Relaxed crystal structures

BaLa2PtO5 (P4/mbm), relaxed in PBE:
{"group": "P4/mbm", "cell": {"a": 6.941, "c": 5.986}, "sites": [["Ba", "2a", 0, 0, 0], ["La", "4h", 0.1767, 0.6767, 0.5], ["Pt", "2d", 0, 0.5, 0], ["O", "2b", 0, 0, 0.5], ["O", "8k", 0.359, 0.859, 0.2471]]}

La2CeO4Te (P4/mmm), relaxed in PBE:
{"group": "P4/mmm", "cell": {"a": 4.016, "c": 9.44}, "sites": [["Ce", "1a", 0, 0, 0], ["La", "2h", 0.5, 0.5, 0.2742], ["O", "4i", 0, 0.5, 0.1425], ["Te", "1b", 0, 0, 0.5]]}

La4Ce3O10Te2 (I4/mmm), relaxed in PBE:
{"group": "I4/mmm", "cell": {"a": 3.988, "c": 43.313}, "sites": [["Ce", "2a", 0, 0, 0], ["Ce", "4e", 0, 0, 0.219], ["La", "4e", 0, 0, 0.4399], ["La", "4e", 0, 0, 0.3411], ["Te", "4e", 0, 0, 0.1095], ["O", "8g", 0, 0.5, 0.0311], ["O", "8g", 0, 0.5, 0.1878], ["O", "4d", 0, 0.5, 0.25]]}

La2Ce5O10Te2 (I4/mmm), relaxed in PBE:
{"group": "I4/mmm", "cell": {"a": 3.984, "c": 43.02}, "sites": [["Ce", "2a", 0, 0, 0], ["Ce", "4e", 0, 0, 0.2197], ["La", "4e", 0, 0, 0.4397], ["Ce", "4e", 0, 0, 0.3401], ["Te", "4e", 0, 0, 0.1121], ["O", "8g", 0, 0.5, 0.0318], ["O", "8g", 0, 0.5, 0.1852], ["O", "4d", 0, 0.5, 0.25]]}

La3Ce4O10Te2 (I4mm), relaxed in PBE:
{"group": "I4mm", "cell": {"a": 3.987, "c": 43.166}, "sites": [["Ce", "2a", 0, 0, 0], ["Ce", "2a", 0, 0, 0.6599], ["Ce", "2a", 0, 0, 0.2198], ["Ce", "2a", 0, 0, 0.781], ["La", "2a", 0, 0, 0.5602], ["La", "2a", 0, 0, 0.3411], ["La", "2a", 0, 0, 0.4399], ["Te", "2a", 0, 0, 0.1124], ["Te", "2a", 0, 0, 0.8905], ["O", "4b", 0, 0.5, 0.0321], ["O", "4b", 0, 0.5, 0.1847], ["O", "4b", 0, 0.5, 0.2487], ["O", "4b", 0, 0.5, 0.3119], ["O", "4b", 0, 0.5, 0.4691]]}
